Relaxed point defects in Co3Ga3Ge (R-3m)

Each is one defect in a periodic cell, named by the atoms that it adds and removes. Nearby atoms may have rearranged, and its site needn't be the most stable one. Unless it was free, the lattice is the bulk crystal's, which may come from another functional.

One Co vacancy (Co23Ga24Ge8, net moment 12.6 μB), relaxed in r2SCAN:
55
Lattice="7.9658 -4.5991 -3.2995 -7.9658 -4.5991 -3.2995 0 9.1981 -3.2995" pbc="T T T"
Co -1.994 1.149 -9.066
Ga 2 -1.085 -8.196
Co 2.023 -3.387 -7.423
Co 2.023 3.387 -7.425
Co -5.939 3.471 -7.36
Co -2.027 3.471 -7.36
Ga 2 1.085 -6.651
Ga -1.983 -5.742 -6.571
Ga 1.984 -5.72 -6.607
Ga -0.019 -2.322 -6.607
Ga -5.971 1.158 -6.591
Ga -1.994 1.158 -6.591
Ge 0.019 4.586 -6.598
Ge 7.947 4.586 -6.598
Ge 3.983 -2.283 -6.495
Co 1.949 -8.029 -5.805
Co -1.994 -1.149 -5.781
Co 0 2.3 -5.774
Co 1.994 5.748 -5.767
Co 1.949 -1.169 -5.744
Ga -1.983 -3.456 -4.978
Ga 3.983 -0.079 -4.979
Ge -7.947 0.013 -4.95
Ge -0.019 0.013 -4.95
Ga 1.994 3.441 -4.957
Ga 5.971 3.441 -4.957
Ga -0.019 -6.876 -4.941
Ga 1.984 -3.478 -4.941
Ga -3.983 0 -4.941
Ga -2 3.514 -4.897
Co 2.027 1.128 -4.188
Co 5.939 1.128 -4.188
Co 0 -2.3 -4.124
Co -2.023 1.212 -4.124
Co 3.983 4.599 -4.124
Co -2.023 7.986 -4.125
Ga -2 5.684 -3.352
Ga 3.983 -4.599 -3.308
Ga -3.983 -4.52 -3.27
Ga -1.984 -1.121 -3.308
Ga 1.983 -1.143 -3.271
Ga 0.019 2.277 -3.308
Ge 3.983 2.289 -3.296
Co -1.949 -3.43 -2.505
Co -3.983 0 -2.475
Co 3.983 0 -2.475
Co 1.994 3.45 -2.482
Co 0 6.899 -2.475
Co -1.949 3.43 -2.444
Ge -3.983 -2.316 -1.754
Ge 3.983 -2.289 -1.654
Ga 1.983 1.143 -1.678
Ga 0.019 -2.277 -1.642
Ga -1.984 1.121 -1.642
Co 0 2.3 -0.825

One Ga vacancy (Co24Ga23Ge8, net moment 14.4 μB), relaxed in r2SCAN:
55
Lattice="7.9658 -4.5991 -3.2995 -7.9658 -4.5991 -3.2995 0 9.1981 -3.2995" pbc="T T T"
Co 0.042 -2.234 -9.06
Co -1.922 1.143 -9.071
Ge -0.004 -4.581 -8.244
Ge -3.966 2.311 -8.185
Co -1.988 -3.449 -7.403
Co -3.978 -0.002 -7.414
Co 4.025 -0.035 -7.374
Co -1.995 3.45 -7.42
Co 1.986 3.484 -7.386
Ga 0.002 -2.295 -6.605
Ga -1.964 1.131 -6.613
Ga 2.086 1.199 -6.603
Ga 5.998 1.159 -6.579
Co -4.016 4.596 -6.555
Ge -0.007 4.601 -6.596
Ga 4.003 4.593 -6.587
Ga 1.923 -5.777 -6.538
Co 3.942 -4.665 -5.766
Co -2.003 -1.164 -5.764
Co 1.985 -1.113 -5.848
Co 0.036 2.268 -5.828
Co -1.997 5.738 -5.753
Co 2.005 5.741 -5.77
Co -5.983 -1.197 -5.705
Ga 0.051 -6.864 -4.997
Ga 5.94 -3.466 -4.955
Ga 2.002 -3.425 -4.95
Ge 0.014 -0.003 -4.951
Ga -2.02 3.423 -4.986
Ga 5.977 3.444 -4.956
Ga -5.847 3.482 -5.044
Ge -4.037 6.815 -4.996
Ga -0.008 6.877 -4.952
Ga -2.089 -3.44 -4.887
Ga -3.991 -0.01 -4.939
Ga 3.984 -0.026 -4.922
Ga 1.978 3.45 -4.913
Ga -5.92 -3.461 -4.791
Co 1.993 8.005 -4.15
Co -0.004 -2.303 -4.143
Co -5.974 1.149 -4.124
Co -1.985 1.139 -4.137
Co 1.996 1.146 -4.099
Co -2.015 8.029 -4.134
Ga -1.985 -1.151 -3.284
Ga 1.991 -1.159 -3.323
Ga 5.951 -1.156 -3.294
Ge -3.984 2.264 -3.292
Ga 0.004 2.29 -3.316
Ge 3.971 2.292 -3.305
Ga 1.973 5.711 -3.291
Co 3.952 -0.004 -2.46
Co -1.985 3.439 -2.478
Co -0.036 2.311 -0.855
Ge 0.002 -0.002 -0.129

One Ge vacancy (Co24Ga24Ge7, net moment 13.5 μB), relaxed in r2SCAN:
55
Lattice="7.9658 -4.5991 -3.2995 -7.9658 -4.5991 -3.2995 0 9.1981 -3.2995" pbc="T T T"
Co 0.019 -0.011 -9.856
Ga 1.812 -1.046 -8.295
Ge -0.002 -4.616 -8.235
Ga -1.94 -1.096 -8.25
Ga -0.021 2.228 -8.25
Ge 3.996 2.31 -8.235
Co -2.012 -3.433 -7.41
Co -4.022 0.063 -7.42
Co -2.066 3.452 -7.42
Co 1.967 3.459 -7.41
Ga -1.967 -5.741 -6.601
Ga 2.002 -5.703 -6.6
Ge -3.987 -2.275 -6.583
Ga -0.003 -2.323 -6.556
Ge 3.974 -2.295 -6.6
Ga 5.94 1.118 -6.6
Ga -2.011 1.161 -6.595
Ga 2.01 1.164 -6.556
Ge -0.023 4.59 -6.583
Ga 3.988 4.574 -6.601
Co -3.951 -4.571 -5.791
Co -5.961 -1.169 -5.763
Co -1.994 -1.14 -5.767
Co 1.98 -1.143 -5.773
Co -0.01 2.296 -5.767
Co -1.968 5.747 -5.763
Co 1.983 5.707 -5.791
Co 2.025 -7.971 -5.728
Co 7.915 2.231 -5.728
Ga 1.985 -3.451 -4.97
Ga -3.988 0.019 -4.952
Ga 3.981 0.006 -4.97
Ga -2.011 3.444 -4.952
Ga -1.964 -3.442 -4.933
Ge 0.009 -0.005 -4.948
Ga 1.999 3.422 -4.933
Co -5.962 1.215 -4.185
Co -4.033 4.556 -4.185
Co -7.927 -2.27 -4.12
Co -1.974 1.14 -4.112
Co -1.998 8 -4.12
Co 0.038 -2.286 -4.048
Co 1.999 1.11 -4.048
Ga -4.034 -4.54 -3.347
Ga -1.99 -1.162 -3.29
Ga 2.06 -1.19 -3.272
Ga 0.011 2.305 -3.29
Ga 1.915 5.764 -3.347
Co 5.949 -3.435 -2.479
Co -3.968 0.03 -2.476
Co -2.01 3.421 -2.476
Ge 3.966 -2.289 -1.761
Ga 0.095 -2.161 -1.565
Ga 1.919 0.998 -1.565
Ga -1.853 1.07 -1.629
